Relaxed structures from a DFT study of these cases:
- P on Si's site with added H near the interface of HfO2/SiO2 on Si0.75Ge0.25(001) strained to Si
- P on Si's site near the interface of HfO2/SiO2 on Si0.75Ge0.25(001) strained to Si

They can include metastable forms and reference structures, such as a clean host or a free molecule. Learned potentials proposed many of the starting structures, and made any amorphous part.

A periodic cell (Ge22H5Hf33O130PSi99, charge +2, net moment 2 μB), relaxed in r2SCAN:
290
Lattice="10.8885 0 0 0 10.8885 0 1.0626 -0.3853 38.1647" pbc="T T T"
O 2.858 2.763 0.126
Si 4.065 3.86 0.202
O 8.332 8.127 0.175
Si 9.493 9.266 0.18
Si 1.603 1.748 0.308
Si 2.017 7.046 0.261
Si 4.095 9.385 0.253
Si 7.523 1.793 0.45
Si 7.224 6.968 0.383
Si 9.167 3.565 0.455
Ge 2.847 0.047 1.537
Si 0.269 8.132 1.489
Si 8.532 0.05 1.628
Si 5.705 2.766 1.594
Si 3.084 5.503 1.634
Ge 5.606 8.177 1.632
Ge 8.327 5.369 1.732
Ge 0.074 2.75 1.772
Si 4.322 1.365 2.911
Si 9.833 6.779 2.934
Ge 1.575 4.205 2.977
Si 1.54 9.511 2.958
Ge 7.041 9.608 2.951
Si 6.937 4.072 3.125
Si 4.349 6.8 3.101
Si 9.779 1.284 3.172
Ge 2.96 2.728 4.347
Ge 8.425 8.146 4.342
Si 5.631 0.029 4.374
Si 8.365 2.704 4.433
Si 0.212 5.495 4.437
Si 2.927 8.192 4.37
Si 5.666 5.454 4.497
Si 0.281 10.833 4.461
Si 6.993 1.355 5.747
Si 1.582 6.841 5.749
Si 1.622 1.355 5.78
Si 4.274 4.099 5.777
Si 9.756 4.081 5.782
Si 7.062 6.8 5.797
Si 4.305 9.531 5.766
Si 9.766 9.505 5.759
Ge 8.376 -0.015 7.126
Si 0.263 2.723 7.145
Ge 5.624 2.708 7.142
Si 5.673 8.145 7.144
Si 2.985 0.033 7.164
Ge 2.918 5.469 7.17
Si 8.423 5.458 7.172
Ge 11.084 8.135 7.175
Si 9.791 1.351 8.478
Ge 7.004 4.105 8.537
Si 7.033 9.477 8.512
Ge 1.593 9.555 8.535
Si 4.309 1.367 8.584
Si 1.567 4.098 8.569
Si 4.327 6.797 8.558
Si 9.739 6.78 8.597
Si 5.692 -0.053 9.858
Si 11.056 -0.012 9.904
Ge 8.431 2.699 9.887
Si 2.968 2.775 9.936
Si 8.379 8.166 9.941
Si 11.099 5.436 9.968
Si 5.656 5.453 9.978
Ge 2.972 8.168 9.968
Si 1.54 1.398 11.141
Si 7.217 1.113 11.163
Si 9.697 4.101 11.301
Si 1.55 6.818 11.336
Si 6.988 6.843 11.299
Si 9.732 9.513 11.344
Si 4.389 9.556 11.293
Si 4.237 4.195 11.412
H 6.294 2.097 12.098
Ge 2.969 0.122 12.498
Ge 11.047 2.654 12.57
Ge 8.306 5.468 12.705
Si 11.105 8.178 12.704
Si 8.384 -0.082 12.792
Si 2.924 5.589 12.771
Ge 5.685 8.198 12.77
P 5.355 3.033 13.082
Ge 1.507 4.102 13.912
Si 1.635 9.643 13.893
Si 9.734 1.32 14.069
Si 4.181 1.368 14.148
Si 9.705 6.865 14.099
Si 4.213 6.974 14.22
Si 6.925 4.197 14.259
Ge 7.031 9.545 14.353
Si 0.497 0.191 15.338
Si 2.547 2.553 15.302
Si 8.641 2.933 15.349
Si 10.848 5.218 15.264
Si 3.244 8.84 15.387
Si 5.08 10.48 15.43
Si 5.78 5.847 15.539
Si 8.24 7.872 15.67
O 1.48 1.418 15.785
O 9.721 4.106 15.764
O 7.021 6.826 15.935
H 0.739 5.799 16.372
O 3.021 3.349 16.615
O 8.122 2.163 16.677
O 11.156 10.223 16.709
H 5.348 0.038 16.824
O 2.467 8.686 16.837
O 5.044 5.481 16.928
O 8.91 8.11 17.134
Si 1.253 9.371 17.715
O 6.429 3.58 17.974
O 9.993 5.913 18.147
Si 7.801 2.73 18.179
Si 2.551 3.402 18.177
O 1.023 3.986 18.242
Si 5.279 4.672 18.315
Si 9.773 7.501 18.393
O 11.218 8.233 18.386
O 9.18 3.481 18.625
O 2.655 1.911 18.753
O 3.794 4.237 18.828
Si 10.455 4.499 18.832
O 1.933 10.291 18.842
O 7.363 1.541 19.146
O 5.951 5.571 19.466
Si 2.042 0.773 19.717
O 8.979 7.746 19.797
O 11.43 1.294 20.061
O 6.635 10.083 20.14
Si 7.493 0.559 20.424
O 10.684 4.75 20.389
O 9.098 0.291 20.555
O 2.913 0.572 21.046
Si 6.378 5.195 20.994
Si 10.352 1.045 21.221
O 7.818 4.524 21.237
Si 9.177 8.003 21.4
Hf 5.977 8.817 21.493
O 5.267 4.161 21.598
O 6.379 6.674 21.674
O 10.363 8.959 21.717
O 7.06 1.213 21.822
O 3.235 5.757 21.82
Hf 9.692 4.469 22.023
O 4.128 8.23 22.023
O 10.002 2.429 22.061
O 9.298 6.591 22.243
O 7.845 8.595 22.223
O 2.841 3.138 22.327
O 1.531 7.697 22.305
Si 3.871 4.367 22.357
O 10.988 0.279 22.499
Si 2.995 7.186 22.525
O 5.357 10.293 22.745
Hf 3.14 1.034 22.969
O 11.28 4.822 23.307
Hf 0.673 9.232 23.281
O 2.559 9.955 23.448
Hf 7.566 6.655 23.511
Hf 6.561 0.852 23.715
O 4.89 1.969 23.759
O 1.567 1.809 23.887
O 3.821 4.606 24.011
O 6.456 5.019 23.973
Hf 10.413 1.535 24.129
O 8.845 4.869 24.109
O 8.389 1.987 24.17
O 3.331 7.213 24.2
O 5.861 7.628 24.196
Hf 1.829 3.826 24.334
Hf 4.413 9.199 24.296
O 11.449 7.825 24.815
Hf 10.418 6.032 24.901
O 10.621 10.595 24.895
O 8.724 7.459 24.955
Hf 5.023 5.927 25.14
O 6.202 10.146 25.056
O 3.697 0.337 25.212
Hf 7.484 3.61 25.172
O 10.983 3.077 25.416
O 1.367 5.477 25.63
O 6.566 1.67 25.718
Hf 4.528 2.202 25.893
O 2.699 3.007 26.056
O 5.571 4.014 26.082
Hf 2.14 7.315 26.167
O 3.7 8.771 26.193
O 6.689 6.265 26.475
O 3.746 6.024 26.666
O 8.586 9.764 26.686
O 9.775 5.986 26.772
Hf 6.8 -0.258 26.923
Hf 8.282 7.583 26.949
Hf 10.504 10.414 26.947
O 1.437 0.772 27.008
O 1.262 9.113 27.027
O 7.98 3.75 27.064
Hf 3.001 10.471 27.063
O 9.908 1.449 27.183
Hf 0.92 2.711 27.311
O 4.674 0.877 27.514
O 6.485 8.796 27.715
Hf 6.492 4.908 28.045
O 1.923 6.892 28.229
O 9.956 7.934 28.185
O 7.253 1.119 28.354
O 10.373 3.903 28.364
Hf 8.859 2.485 28.53
O 2.226 3.779 28.477
O 4.889 3.646 28.597
Hf 3.358 5.464 28.642
O 8.005 6.161 28.708
Hf 9.937 5.844 28.906
O 5.206 6.371 29.004
O 2.752 9.707 29.02
O 10.604 10.325 29.032
Hf 0.818 8.503 29.13
Hf 5.584 1.868 29.353
O 0.911 1.856 29.509
Hf 5.757 8.307 29.543
O 7.28 3.457 29.559
O 5.392 10.456 29.807
O 3.72 1.489 30.062
O 11.05 6.928 30.279
O 9.258 1.868 30.432
Hf 2.347 2.953 30.351
O 2.896 5.101 30.537
O 7.373 8.184 30.527
Hf 10.885 0.479 30.736
Hf 3.592 10.341 30.667
O 9.52 4.65 30.9
O 4.39 8.447 31.047
O 0.912 9.35 31.042
O 5.843 2.482 31.395
Hf 7.915 3.225 31.54
O 1.936 0.843 31.764
O 1.046 3.677 31.806
Si 10.566 4.489 32.108
Si 7.697 8.395 32.093
O 3.492 3.367 32.229
O 7.066 4.912 32.233
Hf 11.148 7.851 32.277
O 9.87 0.077 32.434
O 2.378 7.199 32.419
O 9.157 7.84 32.38
O 7.441 9.945 32.46
Hf 2.499 5.171 32.596
Si 4.821 2.585 32.662
O 7.798 1.701 32.806
O 11.218 5.799 32.782
O 6.487 7.58 32.914
O 3.209 9.824 32.861
Si 8.395 0.232 33.064
Si 2.742 0.46 33.142
O 4.252 1.111 33.067
O 4.712 5.927 33.098
Hf 4.045 7.937 33.099
O 9.755 3.566 33.217
Si 6.361 5.926 33.234
O 5.433 3.308 33.999
O 11.206 8.695 34.088
O 1.922 0.764 34.47
O 2.419 5.162 34.574
O 8.255 0.037 34.695
O 7.174 5.825 34.658
Si 9.973 3.415 34.863
O 3.411 7.586 34.979
O 11.499 2.871 35.229
O 8.794 2.484 35.438
O 9.631 4.888 35.429
O 9.259 7.449 35.418
O 3.485 2.529 35.513
Si 5.11 2.781 35.511
Si 10.763 8.11 35.505
Si 1.95 1.953 35.57
Si 8.485 6.039 35.593
Si 2.434 6.42 35.575
Si 7.801 1.217 35.689
O 6.19 1.554 35.679
O 11.823 6.958 35.915
O 5.446 3.776 36.778
O 10.811 9.195 36.765
O 1.853 1.266 37.051
O 2.856 5.836 37.055
O 7.875 5.964 37.112
O 8.118 0.735 37.204
H 5.813 9.575 37.218
H 10.766 3.651 37.333
O 4.046 7.896 37.975

A periodic cell (Ge22H5Hf33O130PSi99), relaxed in r2SCAN:
290
Lattice="10.8885 0 0 0 10.8885 0 1.0626 -0.3853 38.1647" pbc="T T T"
O 2.834 2.768 0.074
O 8.301 8.14 0.122
Si 4.041 3.864 0.218
Si 9.468 9.273 0.195
Si 1.585 1.751 0.319
Si 1.989 7.058 0.287
Si 4.058 9.391 0.271
Si 7.196 6.984 0.394
Si 7.493 1.805 0.48
Si 9.133 3.574 0.478
Ge 2.815 0.058 1.532
Si 0.233 8.138 1.492
Si 8.504 0.053 1.628
Si 5.667 2.774 1.602
Si 3.06 5.507 1.631
Ge 5.577 8.182 1.62
Ge 8.292 5.391 1.724
Ge 0.056 2.755 1.755
Si 4.28 1.375 2.929
Ge 1.546 4.212 2.987
Si 9.796 6.79 2.953
Si 1.508 9.523 2.96
Ge 7.008 9.615 2.959
Si 6.905 4.094 3.125
Si 4.325 6.808 3.101
Si 9.755 1.296 3.166
Ge 2.917 2.734 4.347
Ge 8.389 8.16 4.337
Si 5.598 0.04 4.362
Si 8.334 2.716 4.417
Si 0.189 5.507 4.424
Si 2.899 8.199 4.358
Si 5.639 5.474 4.505
Si 0.244 10.842 4.459
Si 6.961 1.367 5.739
Si 1.552 6.854 5.744
Si 1.57 1.367 5.793
Si 4.244 4.105 5.77
Si 9.722 4.097 5.77
Si 7.029 6.833 5.815
Si 4.271 9.545 5.758
Si 9.726 9.518 5.764
Ge 8.336 0.001 7.122
Ge 5.6 2.72 7.128
Ge 2.889 5.477 7.146
Si 2.947 0.036 7.15
Si 11.079 2.73 7.153
Si 8.401 5.477 7.161
Ge 11.052 8.144 7.159
Si 5.642 8.193 7.16
Si 9.708 1.367 8.515
Si 1.524 4.109 8.539
Ge 6.987 4.121 8.522
Si 4.298 6.809 8.532
Ge 1.551 9.564 8.53
Si 4.277 1.368 8.56
Si 9.712 6.801 8.596
Si 6.999 9.533 8.556
Si 5.658 0.022 9.915
Si 11.008 -0.002 9.891
Ge 8.354 2.724 9.943
Si 2.925 2.774 9.877
Si 11.069 5.434 9.949
Si 5.643 5.481 9.932
Ge 2.943 8.163 9.936
Si 8.336 8.172 9.942
Si 1.52 1.392 11.11
Si 4.294 4.112 11.31
Si 9.653 4.146 11.31
Si 1.55 6.792 11.311
Si 7.006 6.792 11.309
Si 4.354 9.542 11.267
Si 9.668 9.547 11.339
Si 6.981 1.347 11.364
Ge 2.928 0.092 12.465
Ge 11.037 2.673 12.519
P 5.604 2.704 12.67
Si 2.974 5.525 12.709
Ge 5.681 8.182 12.722
Si 11.062 8.158 12.667
Si 8.316 -0.01 12.81
Ge 8.169 5.322 12.785
Si 1.621 9.578 13.849
Ge 1.53 4.082 13.878
Si 4.263 1.336 13.997
Si 9.674 6.798 14.005
Si 9.776 1.332 14.057
Si 4.24 6.92 14.174
Ge 7.021 9.506 14.342
Si 6.669 3.755 14.518
Si 2.646 2.528 15.199
Si 10.87 5.224 15.209
Si 0.556 0.176 15.277
H 5.801 2.741 15.311
Si 3.247 8.782 15.33
Si 8.708 2.92 15.378
Si 5.043 10.438 15.351
Si 5.79 5.743 15.481
Si 8.25 7.791 15.597
O 1.621 1.352 15.69
O 9.775 4.113 15.787
O 7.075 6.688 15.832
H 0.755 5.834 16.311
O 3.079 3.302 16.558
H 5.261 0.041 16.742
O 11.197 10.272 16.699
O 8.306 2.117 16.752
O 2.475 8.671 16.808
O 5.072 5.511 16.934
O 8.887 8.031 17.1
Si 1.272 9.373 17.669
O 6.567 3.637 17.949
Si 2.628 3.358 18.112
Si 7.903 2.74 18.19
O 1.113 3.978 18.247
O 10.063 5.901 18.171
Si 5.349 4.663 18.272
Si 9.787 7.487 18.346
O 11.209 8.256 18.35
O 2.692 1.869 18.711
O 9.271 3.472 18.711
O 3.887 4.15 18.792
Si 10.55 4.494 18.832
O 1.95 10.251 18.849
O 7.387 1.596 19.189
O 5.965 5.559 19.47
Si 2.073 0.749 19.681
O 9.006 7.737 19.778
O 0.582 1.293 20.054
O 6.664 10.104 20.144
Si 7.527 0.579 20.425
O 10.78 4.757 20.401
O 9.129 0.294 20.558
O 2.939 0.574 21.031
Si 6.399 5.189 20.983
Si 10.391 1.048 21.205
O 7.845 4.539 21.254
Si 9.205 7.996 21.371
Hf 6.006 8.817 21.469
O 5.299 4.154 21.614
O 6.39 6.669 21.673
O 10.379 8.959 21.719
O 7.102 1.21 21.84
O 3.266 5.76 21.819
Hf 9.737 4.476 21.988
O 4.156 8.236 22.038
O 10.035 2.429 22.058
O 9.332 6.592 22.236
O 7.867 8.582 22.201
O 2.86 3.143 22.327
O 1.558 7.699 22.302
Si 3.897 4.367 22.355
O 11.025 0.282 22.489
Si 3.022 7.188 22.523
O 5.394 10.285 22.74
Hf 3.157 1.036 22.943
O 11.303 4.822 23.309
Hf 0.695 9.235 23.271
O 2.583 9.959 23.442
Hf 7.59 6.644 23.488
Hf 6.584 0.849 23.715
O 4.909 1.961 23.75
O 1.592 1.811 23.883
O 3.842 4.604 24.012
O 6.478 5.016 23.977
Hf 10.436 1.539 24.112
O 8.868 4.87 24.108
O 8.414 1.987 24.176
O 3.351 7.21 24.2
O 5.886 7.621 24.199
Hf 1.85 3.826 24.332
Hf 4.439 9.194 24.283
O 11.468 7.829 24.809
Hf 10.434 6.036 24.893
O 8.734 7.458 24.947
O 10.636 10.6 24.887
Hf 5.045 5.928 25.14
O 6.22 10.144 25.058
O 3.718 0.336 25.213
Hf 7.51 3.612 25.169
O 11.004 3.072 25.413
O 1.383 5.48 25.629
O 6.585 1.671 25.715
Hf 4.546 2.2 25.883
O 2.719 3.008 26.056
O 5.592 4.013 26.084
Hf 2.159 7.317 26.164
O 3.717 8.772 26.186
O 6.702 6.271 26.48
O 3.763 6.025 26.663
O 8.602 9.769 26.682
O 9.79 5.993 26.766
Hf 6.816 -0.25 26.924
Hf 8.298 7.585 26.941
Hf 10.522 10.419 26.941
O 1.455 0.773 27.002
O 1.279 9.116 27.022
O 7.999 3.756 27.063
Hf 3.019 10.472 27.058
O 9.924 1.451 27.188
Hf 0.937 2.712 27.31
O 4.692 0.883 27.51
O 6.495 8.807 27.715
Hf 6.509 4.911 28.046
O 1.945 6.901 28.225
O 9.971 7.941 28.178
O 7.268 1.127 28.354
O 10.39 3.91 28.357
Hf 8.877 2.492 28.532
O 2.24 3.785 28.472
O 4.904 3.658 28.6
Hf 3.375 5.467 28.644
O 8.021 6.168 28.704
Hf 9.953 5.85 28.906
O 5.222 6.379 29.003
O 2.767 9.717 29.02
O 10.618 10.331 29.026
Hf 0.831 8.508 29.131
Hf 5.596 1.876 29.358
O 0.921 1.862 29.499
Hf 5.761 8.318 29.544
O 7.295 3.464 29.557
O 5.408 10.475 29.812
O 3.727 1.501 30.049
O 11.067 6.932 30.269
O 9.276 1.878 30.428
Hf 2.353 2.962 30.352
O 2.903 5.106 30.532
O 7.378 8.193 30.521
Hf 10.896 0.484 30.737
Hf 3.605 10.356 30.672
O 9.531 4.663 30.887
O 4.397 8.461 31.041
O 0.913 9.356 31.04
O 5.845 2.5 31.39
Hf 7.924 3.238 31.547
O 1.942 0.851 31.751
O 1.047 3.683 31.801
Si 10.569 4.498 32.105
Si 7.703 8.396 32.09
O 3.493 3.372 32.223
O 7.065 4.924 32.218
Hf 11.156 7.862 32.293
O 9.874 0.085 32.427
O 2.383 7.206 32.411
O 9.164 7.835 32.358
O 7.454 9.945 32.458
Hf 2.505 5.178 32.607
Si 4.825 2.595 32.664
O 7.798 1.698 32.778
O 11.225 5.806 32.774
O 6.49 7.584 32.906
O 3.206 9.831 32.851
O 4.256 1.11 33.035
Si 8.4 0.238 33.069
Si 2.742 0.469 33.139
O 4.713 5.935 33.086
Hf 4.044 7.944 33.112
O 9.744 3.579 33.201
Si 6.363 5.93 33.234
O 5.431 3.316 33.997
O 11.188 8.715 34.084
O 1.914 0.774 34.455
O 2.428 5.178 34.569
O 7.173 5.828 34.647
O 8.252 0.053 34.693
Si 9.964 3.425 34.863
O 3.405 7.592 34.968
O 11.492 2.877 35.199
O 8.772 2.497 35.403
O 9.626 4.905 35.406
O 9.247 7.46 35.388
O 3.474 2.536 35.473
Si 5.101 2.79 35.522
Si 10.746 8.128 35.512
Si 1.942 1.956 35.574
Si 8.476 6.05 35.603
Si 2.426 6.429 35.59
Si 7.791 1.229 35.7
O 6.178 1.555 35.654
O 11.808 6.962 35.872
O 5.435 3.782 36.776
O 10.805 9.201 36.763
O 1.843 1.266 37.036
O 2.832 5.852 37.06
O 7.861 5.973 37.104
O 8.111 0.763 37.205
H 5.773 9.578 37.229
H 10.694 3.624 37.325
O 4.006 7.908 37.962

A periodic cell (Ge22H5Hf33O130PSi99, charge +2), relaxed in r2SCAN:
290
Lattice="10.8885 0 0 0 10.8885 0 1.0626 -0.3853 38.1647" pbc="T T T"
O 2.851 2.783 0.118
Si 4.061 3.878 0.207
O 8.314 8.16 0.165
Si 9.487 9.287 0.184
Si 1.6 1.765 0.315
Si 2.009 7.07 0.271
Si 4.078 9.409 0.258
Si 7.213 6.994 0.388
Si 7.518 1.822 0.463
Si 9.158 3.594 0.467
Ge 2.836 0.072 1.526
Si 0.257 8.152 1.482
Si 8.532 0.076 1.618
Si 5.695 2.793 1.595
Si 3.087 5.527 1.623
Ge 5.592 8.196 1.612
Ge 8.314 5.404 1.721
Ge 0.072 2.771 1.754
Si 4.309 1.387 2.913
Si 9.82 6.806 2.94
Ge 7.025 9.639 2.937
Ge 1.566 4.233 2.97
Si 1.531 9.535 2.953
Si 6.929 4.111 3.123
Si 4.344 6.826 3.098
Si 9.777 1.312 3.163
Ge 2.947 2.757 4.32
Ge 8.412 8.189 4.309
Si 5.616 0.049 4.356
Si 8.358 2.732 4.413
Si 0.215 5.526 4.414
Si 2.92 8.216 4.358
Si 0.271 -0.029 4.451
Si 5.664 5.496 4.5
Si 6.983 1.379 5.723
Si 1.575 6.868 5.741
Si 9.751 9.531 5.749
Si 1.618 1.382 5.768
Si 4.263 4.122 5.756
Si 9.752 4.115 5.759
Si 7.053 6.875 5.793
Si 4.293 9.557 5.764
Ge 8.349 0.006 7.104
Ge 5.604 2.713 7.107
Si 0.256 2.759 7.122
Ge 2.92 5.495 7.142
Si 8.438 5.528 7.124
Si 2.966 0.05 7.154
Si 5.665 8.207 7.171
Ge 11.075 8.163 7.151
Si 9.798 1.336 8.45
Ge 6.952 4.197 8.449
Si 1.569 4.127 8.544
Si 4.316 6.819 8.548
Ge 1.565 9.577 8.536
Si 4.286 1.392 8.571
Si 9.736 6.825 8.593
Si 7.029 9.55 8.565
Ge 8.619 2.992 9.652
Si 5.646 0.016 9.914
Si 11.032 0.001 9.925
Si 2.945 2.785 9.908
Si 11.141 5.496 9.934
Ge 2.963 8.184 9.945
Si 8.362 8.188 9.947
Si 5.643 5.475 9.969
H 7.794 2.168 10.949
Si 1.544 1.397 11.138
Si 9.774 4.185 11.314
Si 1.593 6.822 11.34
Si 6.983 6.845 11.301
Si 4.362 9.548 11.306
Si 4.295 4.112 11.369
Si 9.677 9.545 11.363
Si 6.809 1.156 11.613
Ge 2.939 0.097 12.509
Ge 11.041 2.64 12.556
Ge 8.308 5.468 12.696
Si 11.09 8.174 12.689
P 5.591 2.712 12.83
Si 2.971 5.524 12.754
Ge 5.669 8.18 12.775
Si 8.326 -0.102 12.918
Ge 1.519 4.073 13.909
Si 1.632 9.591 13.896
Si 4.231 1.314 14.113
Si 9.761 1.311 14.096
Si 9.728 6.843 14.092
Si 6.952 4.073 14.167
Si 4.221 6.922 14.223
Ge 6.999 9.456 14.434
Si 0.537 0.159 15.331
Si 2.608 2.534 15.271
Si 10.875 5.205 15.267
Si 8.675 2.919 15.357
Si 3.231 8.778 15.396
Si 5.78 5.725 15.485
Si 5.046 10.421 15.454
O 1.585 1.349 15.727
Si 8.236 7.767 15.675
O 9.739 4.103 15.769
O 7.098 6.613 15.853
H 0.762 5.796 16.372
O 3.038 3.32 16.602
O 8.136 2.151 16.675
O 11.167 10.231 16.719
H 5.283 0.012 16.843
O 2.441 8.642 16.84
O 5.065 5.401 16.894
O 8.866 8.028 17.148
Si 1.243 9.35 17.724
O 6.45 3.545 17.994
Si 7.822 2.697 18.189
Si 2.565 3.364 18.167
O 1.039 3.954 18.234
O 10.013 5.876 18.157
Si 5.295 4.634 18.312
Si 9.761 7.457 18.406
O 11.188 8.22 18.375
O 9.204 3.441 18.63
O 2.66 1.87 18.733
O 3.808 4.198 18.818
Si 10.476 4.463 18.843
O 1.936 10.254 18.852
O 7.384 1.495 19.138
O 5.952 5.555 19.453
Si 2.05 0.745 19.72
O 8.975 7.71 19.808
O 11.439 1.271 20.062
O 6.646 10.051 20.145
Si 7.506 0.526 20.429
O 10.707 4.714 20.397
O 9.112 0.263 20.559
O 2.926 0.554 21.045
Si 6.388 5.18 20.984
Si 10.362 1.023 21.225
O 7.828 4.507 21.216
Si 9.183 7.982 21.41
Hf 5.982 8.796 21.508
O 5.276 4.15 21.591
O 6.393 6.657 21.666
O 10.372 8.938 21.714
O 7.069 1.188 21.821
O 3.239 5.738 21.82
Hf 9.697 4.447 22.028
O 4.129 8.21 22.002
O 10.007 2.408 22.059
O 9.306 6.568 22.247
O 7.855 8.576 22.234
O 2.854 3.119 22.324
O 1.535 7.678 22.306
Si 3.88 4.351 22.357
O 10.999 0.26 22.502
Si 3.002 7.17 22.523
O 5.358 10.279 22.75
Hf 3.15 1.018 22.973
O 11.285 4.801 23.307
Hf 0.68 9.214 23.284
O 2.567 9.937 23.447
Hf 7.573 6.641 23.517
Hf 6.568 0.836 23.72
O 4.899 1.955 23.759
O 1.575 1.795 23.885
O 3.828 4.591 24.01
O 6.462 5.006 23.971
Hf 10.421 1.518 24.137
O 8.851 4.851 24.108
O 8.396 1.971 24.169
O 3.34 7.202 24.197
O 5.865 7.619 24.185
Hf 1.836 3.811 24.338
Hf 4.416 9.189 24.306
O 11.455 7.81 24.817
Hf 10.423 6.016 24.905
O 10.628 10.58 24.899
O 8.731 7.444 24.956
Hf 5.028 5.915 25.14
O 6.206 10.134 25.062
O 3.701 0.324 25.21
Hf 7.488 3.595 25.175
O 10.991 3.061 25.418
O 1.374 5.464 25.629
O 6.573 1.658 25.718
Hf 4.534 2.19 25.897
O 2.706 2.993 26.058
O 5.575 4.002 26.08
Hf 2.145 7.302 26.173
O 3.704 8.759 26.198
O 6.694 6.256 26.471
O 3.751 6.012 26.666
O 8.589 9.755 26.687
O 9.783 5.977 26.775
Hf 6.804 -0.266 26.932
O 1.442 0.761 27.01
Hf 8.288 7.575 26.953
O 1.267 9.103 27.029
Hf 10.507 10.404 26.955
O 7.985 3.742 27.064
Hf 3.003 10.46 27.07
O 9.912 1.439 27.186
Hf 0.926 2.7 27.32
O 4.679 0.866 27.513
O 6.49 8.787 27.719
Hf 6.499 4.902 28.048
O 1.929 6.883 28.23
O 9.962 7.929 28.184
O 7.257 1.113 28.357
O 10.378 3.896 28.365
Hf 8.865 2.478 28.535
O 2.234 3.77 28.48
O 4.897 3.64 28.596
Hf 3.366 5.455 28.649
O 8.011 6.158 28.706
Hf 9.943 5.837 28.913
O 5.213 6.364 29.006
O 2.756 9.702 29.024
O 10.608 10.318 29.036
Hf 0.823 8.496 29.136
Hf 5.589 1.863 29.361
O 0.914 1.85 29.509
O 7.287 3.455 29.561
Hf 5.761 8.303 29.55
O 5.397 10.454 29.809
O 3.723 1.486 30.061
O 11.056 6.923 30.28
O 9.264 1.865 30.435
Hf 2.348 2.948 30.359
O 2.898 5.095 30.539
O 7.378 8.186 30.531
Hf 10.889 0.474 30.744
Hf 3.597 10.339 30.673
O 9.526 4.65 30.897
O 4.392 8.445 31.048
O 0.914 9.347 31.046
O 5.846 2.484 31.397
Hf 7.918 3.226 31.547
O 1.939 0.843 31.764
O 1.047 3.674 31.81
Si 10.568 4.489 32.11
Si 7.701 8.393 32.099
O 3.493 3.364 32.232
O 7.067 4.912 32.233
Hf 11.152 7.85 32.288
O 9.873 0.078 32.44
O 2.382 7.197 32.421
O 9.161 7.835 32.38
O 7.447 9.942 32.471
Hf 2.504 5.169 32.607
Si 4.825 2.585 32.667
O 7.799 1.699 32.804
O 11.223 5.798 32.784
O 6.488 7.578 32.914
O 3.21 9.823 32.86
Si 8.398 0.233 33.075
Si 2.745 0.461 33.146
O 4.256 1.108 33.063
O 4.714 5.926 33.101
Hf 4.047 7.937 33.107
O 9.751 3.571 33.216
Si 6.363 5.925 33.239
O 5.436 3.31 34.001
O 11.207 8.702 34.09
O 1.923 0.769 34.47
O 2.42 5.17 34.58
O 8.256 0.047 34.706
O 7.177 5.827 34.659
Si 9.971 3.422 34.866
O 3.411 7.59 34.98
O 11.497 2.876 35.226
O 8.787 2.495 35.434
O 9.633 4.899 35.426
O 9.259 7.459 35.414
O 3.483 2.537 35.506
Si 5.109 2.788 35.518
Si 10.762 8.121 35.511
Si 1.949 1.958 35.574
Si 8.486 6.048 35.598
Si 2.432 6.428 35.585
Si 7.798 1.228 35.698
O 6.186 1.559 35.68
O 11.821 6.966 35.915
O 5.445 3.787 36.779
O 10.812 9.209 36.765
O 1.853 1.273 37.052
O 2.853 5.851 37.065
O 7.875 5.978 37.115
O 8.115 0.761 37.216
H 5.8 9.601 37.226
H 10.747 3.67 37.336
O 4.02 7.929 37.969
